Relaxed structures: P4/nmm HfSiS(001) on P4/nmm LaSF(001)

5 cells of HfSiS(001) on 4 of LaSF(001), with [2-10] along [100]; the film is strained by +2.8% and +2.8% in the plane and −1.6% along its normal. The learned potential PET-MAD placed the film on the substrate, for up to three pairs of terminations. DFT then relaxed up to 6 Å on each side of the interface, with the rest of the substrate held and the rest of the film rigid, and the same atoms of each slab alone.

The interface (24 F, 20 Hf, 24 La, 44 S and 20 Si atoms), relaxed in r2SCAN+rVV10:
132
Lattice="8.0772 0 0 0 8.0772 0 0 0 50.4" pbc="T T F"
S 2.022 0.001 7.354
S 6.06 0.001 7.354
S 2.022 4.04 7.354
S 6.06 4.04 7.354
La 0.004 2.014 8.249
La 4.043 2.014 8.249
La 0.004 6.053 8.249
La 4.043 6.053 8.249
F 2.022 2.016 9.864
F 6.06 2.016 9.864
F 0.006 4.034 9.866
F 4.044 4.034 9.866
F 2.022 6.054 9.864
F 6.06 6.054 9.864
F 0.006 8.072 9.866
F 4.044 8.072 9.866
La 2.022 4.037 11.471
La 6.06 4.037 11.471
La 2.022 8.076 11.471
La 6.06 8.076 11.471
S 0 2.019 12.294
S 4.039 2.019 12.294
S 0 6.058 12.294
S 4.039 6.058 12.294
S 2.019 0 14.4
S 6.058 0 14.4
S 2.019 4.039 14.4
S 6.058 4.039 14.4
La 0 2.019 15.222
La 4.039 2.019 15.222
La 0 6.058 15.222
La 4.039 6.058 15.222
F 0 0 16.813
F 4.039 0 16.813
F 2.019 2.019 16.813
F 6.058 2.019 16.813
F 0 4.039 16.813
F 4.039 4.039 16.813
F 2.019 6.058 16.813
F 6.058 6.058 16.813
La 2.019 0 18.404
La 6.058 0 18.404
La 2.019 4.039 18.404
La 6.058 4.039 18.404
S 0 2.019 19.227
S 4.039 2.019 19.227
S 0 6.058 19.227
S 4.039 6.058 19.227
S 2.019 0 21.332
S 6.058 0 21.332
S 2.019 4.039 21.332
S 6.058 4.039 21.332
La 4.047 2.023 22.14
La 4.032 6.052 22.143
La 0.006 2.026 22.161
La 8.07 6.052 22.164
F 0.001 0.005 23.717
F 2.074 2.015 23.742
F 6.05 2.023 23.739
F 0 4.038 23.722
F 2.026 6.054 23.735
F 6.003 6.061 23.738
F 4.039 0.001 23.758
F 4.039 4.032 23.758
La 6.054 0.015 25.303
La 2.027 8.064 25.299
La 2.032 4.02 25.35
La 6.042 4.053 25.359
S 0.053 2.022 26.12
S 8.023 6.067 26.109
S 3.97 6.042 26.243
S 4.107 2.019 26.262
S 2.333 3.193 29.103
S 5.691 4.712 29.091
S 7.192 1.463 29.204
S 0.827 6.417 29.219
S 4.002 7.993 29.178
Hf 1.581 0.714 30.131
Hf 4.816 2.321 30.086
Hf 8.049 3.949 30.117
Hf 3.199 5.577 30.093
Hf 6.436 7.18 30.128
Si 5.616 0.717 32.218
Si 3.2 1.535 32.211
Si 0.774 2.337 32.217
Si 6.425 3.135 32.209
Si 4.01 3.948 32.198
Si 1.592 4.76 32.213
Si 7.243 5.558 32.217
Si 4.817 6.363 32.211
Si 2.401 7.18 32.221
Si 8.046 7.986 32.226
Hf 7.239 1.525 34.348
Hf 2.393 3.14 34.348
Hf 5.624 4.756 34.348
Hf 0.778 6.371 34.348
Hf 4.009 7.987 34.348
S 1.585 0.717 35.205
S 4.816 2.332 35.205
S 8.047 3.948 35.205
S 3.201 5.563 35.205
S 6.432 7.178 35.205
S 7.239 1.523 37.108
S 2.393 3.139 37.108
S 5.624 4.754 37.108
S 0.778 6.37 37.108
S 4.008 7.985 37.108
Hf 1.586 0.715 37.964
Hf 4.816 2.33 37.964
Hf 8.047 3.945 37.964
Hf 3.201 5.561 37.964
Hf 6.432 7.176 37.964
Si 5.622 0.716 40.073
Si 3.199 1.525 40.073
Si 0.776 2.331 40.073
Si 6.43 3.14 40.073
Si 4.007 3.946 40.073
Si 1.583 4.756 40.073
Si 7.237 5.562 40.073
Si 4.814 6.371 40.073
Si 2.391 7.177 40.073
Si 8.045 7.987 40.073
Hf 7.239 1.525 42.176
Hf 2.393 3.14 42.176
Hf 5.624 4.755 42.176
Hf 0.778 6.371 42.176
Hf 4.008 7.986 42.176
S 1.584 0.717 43.114
S 4.815 2.332 43.114
S 8.046 3.947 43.114
S 3.2 5.563 43.114
S 6.43 7.178 43.114

The strained slab of P4/nmm HfSiS(001) alone (20 Hf, 20 S and 20 Si atoms), relaxed in r2SCAN+rVV10:
60
Lattice="8.0772 0 0 0 8.0772 0 0 0 28" pbc="T T F"
S 7.24 1.524 6.989
S 2.394 3.14 6.989
S 5.625 4.755 6.989
S 0.778 6.37 6.989
S 4.009 7.986 6.989
Hf 1.586 0.717 7.959
Hf 4.817 2.332 7.959
Hf 8.048 3.947 7.959
Hf 3.202 5.563 7.959
Hf 6.433 7.178 7.959
Si 5.625 0.717 10.06
Si 3.201 1.524 10.06
Si 0.778 2.332 10.06
Si 6.432 3.139 10.06
Si 4.009 3.947 10.06
Si 1.586 4.755 10.06
Si 7.24 5.563 10.06
Si 4.817 6.37 10.06
Si 2.394 7.178 10.06
Si 8.048 7.985 10.06
Hf 7.24 1.524 12.192
Hf 2.394 3.139 12.192
Hf 5.625 4.754 12.192
Hf 0.779 6.37 12.192
Hf 4.01 7.985 12.192
S 1.587 0.715 13.049
S 4.817 2.331 13.049
S 8.048 3.946 13.049
S 3.202 5.562 13.049
S 6.433 7.177 13.049
S 7.24 1.522 14.951
S 2.394 3.137 14.951
S 5.625 4.753 14.951
S 0.779 6.368 14.951
S 4.01 7.984 14.951
Hf 1.587 0.713 15.808
Hf 4.817 2.329 15.808
Hf 8.048 3.944 15.808
Hf 3.202 5.559 15.808
Hf 6.433 7.175 15.808
Si 5.623 0.714 17.917
Si 3.2 1.524 17.917
Si 0.777 2.329 17.917
Si 6.431 3.139 17.917
Si 4.008 3.945 17.917
Si 1.584 4.755 17.917
Si 7.239 5.56 17.917
Si 4.815 6.37 17.917
Si 2.392 7.176 17.917
Si 8.046 7.985 17.917
Hf 7.24 1.523 20.02
Hf 2.394 3.139 20.02
Hf 5.625 4.754 20.02
Hf 0.779 6.37 20.02
Hf 4.009 7.985 20.02
S 1.585 0.715 20.958
S 4.816 2.331 20.958
S 8.047 3.946 20.958
S 3.2 5.561 20.958
S 6.431 7.177 20.958
